Relaxed structures: I4/mcm RbN3(001) on Fd-3m Si(100)

2 cells of RbN3(001) on 5 of Si(100), with [1-10] along [01-3]; the film is strained by −2.9% and −2.9% in the plane and +3.1% along its normal. The learned potential PET-MAD placed the film on the substrate, for up to three pairs of terminations. DFT then relaxed up to 6 Å on each side of the interface, with the rest of the substrate held and the rest of the film rigid, and the same atoms of each slab alone.

The interface (10 H, 60 N, 20 Rb and 85 Si atoms), relaxed in r2SCAN+rVV10:
175
Lattice="3.8403 7.6806 0 -7.6806 3.8403 0 0 0 57.6" pbc="T T F"
H -1.918 1.659 6.976
H -5.758 5.5 6.976
H -1.918 5.5 6.976
H 1.923 5.5 6.976
H -1.918 9.34 6.976
H -5.766 3.691 8.126
H -1.926 3.691 8.126
H -5.766 7.531 8.126
H -1.926 7.531 8.126
H 1.915 7.531 8.126
Si -1.92 2.223 8.35
Si -5.761 6.063 8.35
Si -1.92 6.063 8.35
Si 1.92 6.063 8.35
Si -1.92 9.904 8.35
Si -0.001 1.895 9.641
Si -3.842 5.736 9.641
Si -0.001 5.736 9.641
Si -3.842 9.576 9.641
Si -0.001 9.576 9.641
Si -3.84 3.818 10.998
Si 0 3.818 10.998
Si -3.84 7.658 10.998
Si 0 7.658 10.998
Si -3.84 11.498 10.998
Si -5.761 3.842 12.354
Si -1.921 3.842 12.354
Si 1.92 3.842 12.354
Si -1.921 7.683 12.354
Si 1.92 7.683 12.354
Si -1.92 1.92 13.708
Si -5.76 5.76 13.708
Si -1.92 5.76 13.708
Si 1.92 5.76 13.708
Si -1.92 9.601 13.708
Si -3.84 1.92 15.066
Si 0 1.92 15.066
Si -3.84 5.76 15.066
Si 0 5.76 15.066
Si -3.84 9.601 15.066
Si 0 0 16.424
Si -3.84 3.84 16.424
Si 0 3.84 16.424
Si -3.84 7.681 16.424
Si 0 7.681 16.424
Si -5.76 3.84 17.782
Si -1.92 3.84 17.782
Si 1.92 3.84 17.782
Si -1.92 7.681 17.782
Si 1.92 7.681 17.782
Si -1.92 1.92 19.139
Si -5.76 5.76 19.139
Si -1.92 5.76 19.139
Si 1.92 5.76 19.139
Si -1.92 9.601 19.139
Si -3.84 1.92 20.497
Si 0 1.92 20.497
Si -3.84 5.76 20.497
Si 0 5.76 20.497
Si -3.84 9.601 20.497
Si 0 0 21.855
Si -3.84 3.84 21.855
Si 0 3.84 21.855
Si -3.84 7.681 21.855
Si 0 7.681 21.855
Si -5.76 3.84 23.213
Si -1.92 3.84 23.213
Si 1.92 3.84 23.213
Si -1.92 7.681 23.213
Si 1.92 7.681 23.213
Si -1.92 1.92 24.57
Si -5.76 5.76 24.57
Si -1.92 5.76 24.57
Si 1.92 5.76 24.57
Si -1.92 9.601 24.57
Si -0.019 1.97 25.945
Si -3.833 5.685 25.88
Si -3.821 9.676 25.907
Si -0.01 5.765 25.959
Si -0.01 9.551 25.969
Si -3.747 7.667 27.066
Si 0.008 0.089 27.333
Si -3.866 3.799 27.313
Si -0.053 3.862 27.366
Si -0.005 7.633 27.391
Si -5.616 7.684 28.395
Si -2.02 7.552 28.648
Si -5.755 4.013 28.749
Si -2.042 3.886 28.772
Si 1.928 7.653 28.771
Si -2.581 9.611 29.668
Si 2.67 5.587 29.815
Si -1.254 1.938 29.855
Si -4.966 6.037 29.915
Si -2.519 5.79 30.215
N 2.106 5.099 31.407
N -1.857 9.595 31.38
N -5.7 6.573 31.473
N -0.691 9.417 31.611
N 1.732 3.937 31.906
N 0.413 9.281 31.905
Rb -0.798 2.65 33.15
Rb -5.013 4.384 33.226
Rb 0.557 6.383 33.288
Rb -3.375 8.034 33.31
N -1.334 9.621 34.969
N 0.264 0.62 35.069
N -2.67 4.224 35.084
N 3.581 7.247 35.121
N -0.254 9.163 35.088
N -2.202 5.3 35.176
N 3.058 6.195 35.176
N 0.823 8.706 35.202
N 1.642 3.407 35.331
N 0.605 3.957 35.35
N -1.733 6.376 35.26
N -5 6.694 35.309
Rb -5.058 4.3 36.999
Rb 0.698 6.32 37.037
Rb -1.221 2.422 37.128
Rb -3.134 8.226 37.146
N -3.797 2.616 38.984
N 1.668 3.396 38.99
N 1.964 4.536 38.984
N -1.038 5.007 38.988
N -2.177 5.309 38.992
N -3.315 5.608 38.992
N -6.314 6.098 38.995
N 3.584 7.23 38.992
N 2.445 7.528 38.992
N -0.554 8.019 38.995
N -0.252 9.157 38.99
N -2.959 10.768 38.988
Rb -1.219 2.432 40.801
Rb -3.139 8.192 40.801
Rb -5.057 4.348 40.971
Rb 0.704 6.268 40.971
N 0.043 0.696 42.777
N 1.663 3.389 42.785
N 0.525 3.688 42.785
N -2.474 4.178 42.788
N -2.173 5.316 42.783
N -1.877 6.456 42.777
N -4.879 6.927 42.782
N 3.588 7.237 42.783
N 0.882 8.848 42.782
N -0.257 9.15 42.785
N -1.395 9.448 42.785
N -4.394 9.939 42.788
Rb -5.059 4.352 44.595
Rb 0.701 6.272 44.595
Rb -1.217 2.428 44.764
Rb -3.137 8.188 44.764
N 1.162 2.338 46.592
N -3.616 2.551 46.587
N 1.654 3.405 46.594
N 2.144 4.471 46.587
N -1.099 4.811 46.607
N -2.163 5.308 46.627
N 3.597 7.228 46.627
N -0.758 8.098 46.592
N -0.267 9.165 46.594
N -3.019 10.572 46.607
N -3.227 5.806 46.656
N 2.533 7.726 46.656
Rb -1.272 2.419 48.536
Rb -3.192 8.179 48.536
Rb -5.071 4.396 48.574
Rb 0.69 6.316 48.574
N -5.514 7.006 49.803
N 0.246 8.926 49.803
N 1.145 3.645 50.147
N -0.775 9.405 50.147
N 0.121 4.127 50.464
N -1.799 9.888 50.464

The strained slab of I4/mcm RbN3(001) alone (60 N and 20 Rb atoms), relaxed in r2SCAN+rVV10:
80
Lattice="3.8403 7.6806 0 -7.6806 3.8403 0 0 0 32" pbc="T T F"
N -3.174 1.607 6.576
N 1.074 4.411 6.569
N -0.45 8.921 6.598
N 1.451 3.305 6.671
N -1.568 8.56 6.667
N -5.853 6.038 6.816
Rb -5.148 3.672 8.035
Rb -1.01 2.466 8.125
Rb 0.413 6.579 8.207
Rb -3.767 7.831 8.196
N -2.832 4.255 9.84
N 2.973 6.195 9.931
N -2.343 5.313 10.011
N 3.528 7.23 10.016
N 0.243 0.584 10.098
N 0.445 4.022 10.109
N -1.853 6.37 10.178
N 0.819 8.716 10.222
N 1.479 3.498 10.323
N -0.283 9.133 10.269
N -1.381 9.549 10.311
N -5.169 6.823 10.537
Rb -5.078 4.339 12.006
Rb 0.664 6.301 12.012
Rb -1.224 2.468 12.107
Rb -3.194 8.223 12.182
N -3.822 2.623 14.008
N 1.642 3.404 14.014
N 1.938 4.544 14.008
N -1.064 5.015 14.012
N -2.202 5.317 14.016
N -3.341 5.615 14.016
N -6.34 6.106 14.019
N 3.558 7.237 14.016
N 2.42 7.536 14.016
N -0.579 8.026 14.019
N -0.278 9.164 14.014
N -2.984 10.775 14.012
Rb -1.244 2.439 15.825
Rb -3.164 8.2 15.825
Rb -5.082 4.355 15.995
Rb 0.678 6.275 15.995
N 0.018 0.703 17.802
N 1.638 3.397 17.809
N 0.5 3.695 17.809
N -2.499 4.186 17.813
N -2.198 5.324 17.808
N -1.902 6.464 17.802
N -4.904 6.935 17.806
N 3.562 7.244 17.808
N 0.856 8.855 17.806
N -0.282 9.157 17.809
N -1.421 9.456 17.809
N -4.42 9.946 17.813
Rb -5.085 4.359 19.619
Rb 0.676 6.28 19.619
Rb -1.242 2.435 19.788
Rb -3.162 8.195 19.788
N 1.137 2.345 21.616
N -3.641 2.559 21.611
N 1.628 3.412 21.618
N 2.119 4.479 21.611
N -1.124 4.819 21.631
N -0.783 8.106 21.616
N -0.292 9.172 21.618
N -3.044 10.579 21.631
N -2.189 5.315 21.652
N -3.253 5.813 21.68
N 3.572 7.236 21.652
N 2.508 7.734 21.68
Rb -1.297 2.426 23.56
Rb -5.096 4.403 23.598
Rb 0.664 6.323 23.598
Rb -3.217 8.187 23.56
N -5.54 7.014 24.828
N 0.221 8.934 24.828
N 1.119 3.652 25.172
N -0.801 9.413 25.172
N 0.095 4.135 25.488
N -1.825 9.895 25.488

The interface (10 H, 60 N, 20 Rb and 85 Si atoms), relaxed in r2SCAN+rVV10:
175
Lattice="3.8403 7.6806 0 -7.6806 3.8403 0 0 0 60.48" pbc="T T F"
H -1.918 1.659 7.843
H -5.758 5.5 7.843
H -1.918 5.5 7.843
H 1.923 5.5 7.843
H -1.918 9.34 7.843
H -5.766 3.691 8.993
H -1.926 3.691 8.993
H -5.766 7.531 8.993
H -1.926 7.531 8.993
H 1.915 7.531 8.993
Si -1.92 2.223 9.217
Si -5.761 6.063 9.217
Si -1.92 6.063 9.217
Si 1.92 6.063 9.217
Si -1.92 9.904 9.217
Si -0.001 1.895 10.508
Si -3.842 5.736 10.508
Si -0.001 5.736 10.508
Si -3.842 9.576 10.508
Si -0.001 9.576 10.508
Si -3.84 3.818 11.865
Si 0 3.818 11.865
Si -3.84 7.658 11.865
Si 0 7.658 11.865
Si -3.84 11.498 11.865
Si -5.761 3.842 13.221
Si -1.921 3.842 13.221
Si 1.92 3.842 13.221
Si -1.921 7.683 13.221
Si 1.92 7.683 13.221
Si -1.92 1.92 14.575
Si -5.76 5.76 14.575
Si -1.92 5.76 14.575
Si 1.92 5.76 14.575
Si -1.92 9.601 14.575
Si -3.84 1.92 15.933
Si 0 1.92 15.933
Si -3.84 5.76 15.933
Si 0 5.76 15.933
Si -3.84 9.601 15.933
Si 0 0 17.291
Si -3.84 3.84 17.291
Si 0 3.84 17.291
Si -3.84 7.681 17.291
Si 0 7.681 17.291
Si -5.76 3.84 18.649
Si -1.92 3.84 18.649
Si 1.92 3.84 18.649
Si -1.92 7.681 18.649
Si 1.92 7.681 18.649
Si -1.92 1.92 20.006
Si -5.76 5.76 20.006
Si -1.92 5.76 20.006
Si 1.92 5.76 20.006
Si -1.92 9.601 20.006
Si -3.84 1.92 21.364
Si 0 1.92 21.364
Si -3.84 5.76 21.364
Si 0 5.76 21.364
Si -3.84 9.601 21.364
Si 0 0 22.722
Si -3.84 3.84 22.722
Si 0 3.84 22.722
Si -3.84 7.681 22.722
Si 0 7.681 22.722
Si -5.76 3.84 24.08
Si -1.92 3.84 24.08
Si 1.92 3.84 24.08
Si -1.92 7.681 24.08
Si 1.92 7.681 24.08
Si -1.92 1.92 25.437
Si -5.76 5.76 25.437
Si -1.92 5.76 25.437
Si 1.92 5.76 25.437
Si -1.92 9.601 25.437
Si -0.008 1.989 26.799
Si -3.847 5.685 26.78
Si 0.003 9.52 26.782
Si -3.828 9.662 26.777
Si 0 5.772 26.853
Si -3.826 7.673 28.014
Si -3.87 3.728 28.136
Si 0.041 0.09 28.159
Si 0.005 3.865 28.251
Si -0.011 7.673 28.263
Si -5.655 7.632 29.504
Si -2.021 7.789 29.543
Si -1.979 3.7 29.569
Si -5.75 3.827 29.551
Si 1.951 7.835 29.603
Si -2.868 5.74 30.295
Si -4.763 9.658 30.278
Si -5.127 5.74 30.799
Si -2.529 9.655 30.916
Si -1.324 1.954 31.009
Rb -0.829 7.675 33.832
Rb -6.638 5.673 34.057
N -0.871 5.333 35.543
N 1.523 7.491 35.517
N -0.639 9.915 35.631
N -5.505 2.808 35.703
N 0.143 4.749 35.672
N -4.237 5.676 35.714
N -3.646 6.692 35.69
N -3.054 7.708 35.667
N 2.095 8.501 35.714
N -6.528 3.38 35.778
N 1.154 4.165 35.802
N -1.172 1.827 35.912
Rb -2.67 3.815 37.446
Rb -4.595 9.555 37.441
Rb -0.726 7.616 37.579
Rb -6.485 5.699 37.695
N -2.199 9.43 39.449
N -0.646 0.404 39.509
N -1.706 0.913 39.481
N -2.767 1.42 39.454
N -5.532 2.81 39.48
N -0.275 3.702 39.503
N -5.024 3.871 39.513
N 0.233 4.763 39.483
N 0.739 5.825 39.463
N -2.532 6.165 39.466
N -3.594 6.671 39.486
N -4.656 7.177 39.505
Rb -2.645 3.791 41.287
Rb -4.565 9.551 41.287
Rb -6.49 5.708 41.456
Rb -0.729 7.628 41.456
N -1.688 0.908 43.27
N -1.389 2.047 43.27
N -4.381 2.528 43.263
N -5.521 2.824 43.269
N 1.379 4.448 43.263
N 0.24 4.744 43.269
N -0.899 5.046 43.274
N -3.91 5.53 43.267
N -3.608 6.669 43.27
N 1.851 7.45 43.267
N -3.309 7.807 43.27
N -2.819 10.806 43.274
Rb -6.485 5.711 45.08
Rb -0.725 7.631 45.08
Rb -2.649 3.788 45.249
Rb -4.569 9.549 45.249
N -0.541 0.608 47.056
N -1.681 0.904 47.062
N -5.528 2.828 47.064
N -0.07 3.61 47.061
N -5.229 3.967 47.064
N 0.232 4.748 47.064
N 0.531 5.887 47.064
N -2.461 6.369 47.056
N -3.601 6.664 47.062
N -4.739 6.966 47.067
N 1.022 8.886 47.067
N -1.99 9.37 47.061
Rb -6.494 5.712 49.002
Rb -0.734 7.632 49.002
Rb -2.641 3.818 49.096
Rb -4.561 9.579 49.096
N -1.702 0.942 50.948
N -4.513 2.309 50.887
N 1.247 4.229 50.887
N -4.183 5.67 50.94
N -3.622 6.702 50.948
N 1.578 7.59 50.94
N -1.14 1.973 50.954
N -5.545 2.867 50.957
N -6.578 3.422 51.025
N 0.216 4.787 50.957
N -0.818 5.342 51.025
N -3.06 7.734 50.954
Rb -6.5 5.794 52.616
Rb -0.74 7.714 52.616

The strained slab of I4/mcm RbN3(001) alone (60 N and 20 Rb atoms), relaxed in r2SCAN+rVV10:
80
Lattice="3.8403 7.6806 0 -7.6806 3.8403 0 0 0 32" pbc="T T F"
Rb -0.844 6.718 6.728
Rb -6.585 4.707 6.764
N 2.019 7.341 7.203
N -3.793 5.36 7.46
N -0.785 9.399 7.629
N 1.045 3.538 7.704
N -3.523 6.29 8.134
N 2.21 8.112 8.076
N -1.431 10.069 8.344
N 0.441 4.308 8.351
N -3.215 7.209 8.803
N -1.403 1.187 8.951
N -0.157 5.088 9.008
N -5.91 3.07 9.068
Rb -2.703 3.746 10.122
Rb -4.641 9.557 10.143
Rb -6.496 5.697 10.373
Rb -0.711 7.689 10.368
N -4.673 7.191 12.147
N -0.635 0.402 12.216
N -1.691 0.918 12.204
N -2.748 1.435 12.19
N -5.537 2.834 12.221
N -0.286 3.694 12.166
N -5.029 3.895 12.224
N 0.217 4.756 12.192
N 0.721 5.819 12.216
N -2.559 6.158 12.156
N -3.615 6.675 12.152
N -2.204 9.454 12.215
Rb -2.646 3.786 14.013
Rb -4.567 9.546 14.013
Rb -6.491 5.704 14.182
Rb -0.731 7.624 14.182
N -1.689 0.903 15.996
N -1.391 2.042 15.996
N -4.382 2.524 15.989
N -5.522 2.82 15.995
N 1.378 4.444 15.989
N 0.238 4.74 15.995
N -0.9 5.041 16
N -3.911 5.526 15.993
N -3.609 6.664 15.996
N 1.849 7.446 15.993
N -3.311 7.802 15.996
N -2.82 10.802 16
Rb -6.487 5.706 17.806
Rb -0.726 7.626 17.806
Rb -2.651 3.784 17.976
Rb -4.571 9.544 17.976
N -0.542 0.604 19.782
N -1.682 0.899 19.788
N -5.529 2.824 19.79
N -0.071 3.605 19.787
N -5.231 3.962 19.79
N 0.231 4.744 19.79
N 0.53 5.882 19.79
N -2.462 6.364 19.782
N -3.602 6.66 19.788
N -4.74 6.961 19.793
N 1.02 8.881 19.793
N -1.991 9.366 19.787
Rb -6.496 5.707 21.728
Rb -0.735 7.628 21.728
Rb -2.642 3.813 21.822
Rb -4.562 9.574 21.822
N -4.515 2.304 23.613
N 1.246 4.225 23.613
N -1.703 0.937 23.674
N -1.141 1.969 23.68
N -5.546 2.862 23.683
N 0.215 4.783 23.683
N -4.184 5.665 23.666
N -3.623 6.697 23.674
N 1.576 7.586 23.666
N -3.062 7.729 23.68
N -6.579 3.417 23.751
N -0.819 5.337 23.751
Rb -6.502 5.789 25.342
Rb -0.741 7.71 25.342
